Relaxed crystal structures

Ta3Be2B4 (C2/m), relaxed in r2SCAN:
{"group": "C2/m", "cell": {"a": 8.544, "b": 3.188, "c": 6.426, "beta": 100.15}, "sites": [["Ta", "2a", 0, 0, 0], ["Ta", "4i", 0.3337, 0, 0.3314], ["Be", "4i", 0.3889, 0, 0.7234], ["B", "4i", 0.053, 0, 0.3936], ["B", "4i", 0.2764, 0, 0.9497]]}

Ta3Sn2B4 (Immm), relaxed in r2SCAN:
{"group": "Immm", "cell": {"a": 3.234, "b": 3.072, "c": 24.77}, "sites": [["Ta", "2a", 0, 0, 0], ["Ta", "4j", 0.5, 0, 0.3926], ["B", "4i", 0, 0, 0.4623], ["B", "4j", 0.5, 0, 0.0741], ["Sn", "4j", 0.5, 0, 0.1945]]}

Ta3Si2B4 (Immm), relaxed in r2SCAN:
{"group": "Immm", "cell": {"a": 3.267, "b": 3.142, "c": 18.853}, "sites": [["Ta", "2a", 0, 0, 0], ["Ta", "4j", 0.5, 0, 0.3588], ["B", "4i", 0, 0, 0.4521], ["B", "4j", 0.5, 0, 0.0953], ["Si", "4j", 0.5, 0, 0.2161]]}

Ta2SiB3 (Cmcm), relaxed in r2SCAN:
{"group": "Cmcm", "cell": {"a": 3.272, "b": 24.227, "c": 3.13}, "sites": [["Ta", "4c", 0, 0.0554, 0.25], ["Ta", "4c", 0, 0.8349, 0.25], ["B", "4c", 0, 0.4815, 0.25], ["B", "4c", 0, 0.4074, 0.25], ["B", "4c", 0, 0.6297, 0.25], ["Si", "4c", 0, 0.7237, 0.25]]}

Ta3Au2B4 (Immm), relaxed in r2SCAN:
{"group": "Immm", "cell": {"a": 3.218, "b": 3.039, "c": 22.058}, "sites": [["Ta", "2a", 0, 0, 0], ["Ta", "4j", 0.5, 0, 0.3779], ["B", "4i", 0, 0, 0.4568], ["B", "4j", 0.5, 0, 0.0824], ["Au", "4j", 0.5, 0, 0.2089]]}

Ta3Ga2B4 (Immm), relaxed in r2SCAN:
{"group": "Immm", "cell": {"a": 3.29, "b": 3.09, "c": 20.069}, "sites": [["Ta", "2a", 0, 0, 0], ["Ta", "4j", 0.5, 0, 0.3678], ["B", "4i", 0, 0, 0.4536], ["B", "4j", 0.5, 0, 0.0906], ["Ga", "4j", 0.5, 0, 0.2148]]}

TaMoGeB2 (Pmmn), relaxed in r2SCAN:
{"group": "Pmmn", "origin": 2, "cell": {"a": 3.274, "b": 3.153, "c": 11.212}, "sites": [["Ta", "2a", 0.25, 0.25, 0.0819], ["Mo", "2b", 0.25, 0.75, 0.309], ["B", "2a", 0.25, 0.25, 0.8543], ["B", "2b", 0.25, 0.75, 0.7702], ["Ge", "2b", 0.25, 0.75, 0.5676]]}

TaMoGaB2 (Pmmn), relaxed in r2SCAN:
{"group": "Pmmn", "origin": 2, "cell": {"a": 3.251, "b": 3.145, "c": 11.212}, "sites": [["Ta", "2a", 0.25, 0.25, 0.0819], ["Mo", "2b", 0.25, 0.75, 0.3034], ["B", "2a", 0.25, 0.25, 0.85], ["B", "2b", 0.25, 0.75, 0.7646], ["Ga", "2b", 0.25, 0.75, 0.5593]]}

TaWGaB2 (Pmmn), relaxed in r2SCAN:
{"group": "Pmmn", "origin": 2, "cell": {"a": 3.246, "b": 3.147, "c": 11.208}, "sites": [["Ta", "2a", 0.25, 0.25, 0.0818], ["W", "2b", 0.25, 0.75, 0.3041], ["B", "2a", 0.25, 0.25, 0.8503], ["B", "2b", 0.25, 0.75, 0.7642], ["Ga", "2b", 0.25, 0.75, 0.5583]]}

TiTa2Si2B4 (Immm), relaxed in r2SCAN:
{"group": "Immm", "cell": {"a": 3.247, "b": 3.117, "c": 18.77}, "sites": [["Ti", "2a", 0, 0, 0], ["Ta", "4j", 0.5, 0, 0.3594], ["B", "4i", 0, 0, 0.4531], ["B", "4j", 0.5, 0, 0.0932], ["Si", "4j", 0.5, 0, 0.216]]}

Ta3SiB4 (Pmmm), relaxed in PBEsol:
{"group": "Pmmm", "cell": {"a": 3.262, "b": 3.102, "c": 8.286}, "sites": [["Ta", "1a", 0, 0, 0], ["Ta", "2r", 0, 0.5, 0.3172], ["B", "2t", 0.5, 0.5, 0.11], ["B", "2s", 0.5, 0, 0.22], ["Si", "1d", 0.5, 0, 0.5]]}

Ta2Mo2GaB4 (Immm), relaxed in r2SCAN:
{"group": "Immm", "cell": {"a": 3.223, "b": 3.113, "c": 20.014}, "sites": [["Ga", "2a", 0, 0, 0], ["Mo", "4i", 0, 0, 0.4201], ["Ta", "4j", 0.5, 0, 0.2039], ["B", "4i", 0, 0, 0.1169], ["B", "4j", 0.5, 0, 0.3349]]}

HfTa2SiB4 (P-6m2), relaxed in PBEsol:
{"group": "P-6m2", "cell": {"a": 3.134, "c": 10.338}, "sites": [["Hf", "1a", 0, 0, 0], ["Ta", "2g", 0, 0, 0.3197], ["Si", "1d", "1/3", "2/3", 0.5], ["B", "2h", "1/3", "2/3", 0.1657], ["B", "2i", "2/3", "1/3", 0.1673]]}

Ta3B4As (P-6m2), relaxed in r2SCAN:
{"group": "P-6m2", "cell": {"a": 3.17, "c": 10.106}, "sites": [["Ta", "1a", 0, 0, 0], ["Ta", "2g", 0, 0, 0.3134], ["As", "1d", "1/3", "2/3", 0.5], ["B", "2h", "1/3", "2/3", 0.1618], ["B", "2i", "2/3", "1/3", 0.1607]]}

Ta2AlB6 (P6/mmm), relaxed in PBEsol:
{"group": "P6/mmm", "cell": {"a": 3.02, "c": 10.125}, "sites": [["Al", "1a", 0, 0, 0], ["Ta", "2e", 0, 0, 0.3365], ["B", "4h", "1/3", "2/3", 0.1612], ["B", "2d", "1/3", "2/3", 0.5]]}

Ta2AuB (Cmcm), relaxed in r2SCAN:
{"group": "Cmcm", "cell": {"a": 3.353, "b": 21.174, "c": 3.233}, "sites": [["Ta", "4c", 0, 0.0595, 0.25], ["Ta", "4c", 0, 0.3585, 0.25], ["B", "4c", 0, 0.4751, 0.25], ["Au", "4c", 0, 0.2123, 0.25]]}

TiTaAuB (Cmcm), relaxed in PBEsol:
{"group": "Cmcm", "cell": {"a": 3.284, "b": 20.872, "c": 3.191}, "sites": [["Ta", "4c", 0, 0.061, 0.25], ["Ti", "4c", 0, 0.3567, 0.25], ["B", "4c", 0, 0.4753, 0.25], ["Au", "4c", 0, 0.2093, 0.25]]}

TiTaAuB (Cmcm), relaxed in r2SCAN:
{"group": "Cmcm", "cell": {"a": 3.298, "b": 21.066, "c": 3.205}, "sites": [["Ta", "4c", 0, 0.0606, 0.25], ["Ti", "4c", 0, 0.3571, 0.25], ["B", "4c", 0, 0.4754, 0.25], ["Au", "4c", 0, 0.2089, 0.25]]}

Ta2PdB (Cmcm), relaxed in PBEsol:
{"group": "Cmcm", "cell": {"a": 3.281, "b": 20.8, "c": 3.196}, "sites": [["Ta", "4c", 0, 0.0609, 0.25], ["Ta", "4c", 0, 0.353, 0.25], ["B", "4c", 0, 0.4751, 0.25], ["Pd", "4c", 0, 0.2121, 0.25]]}
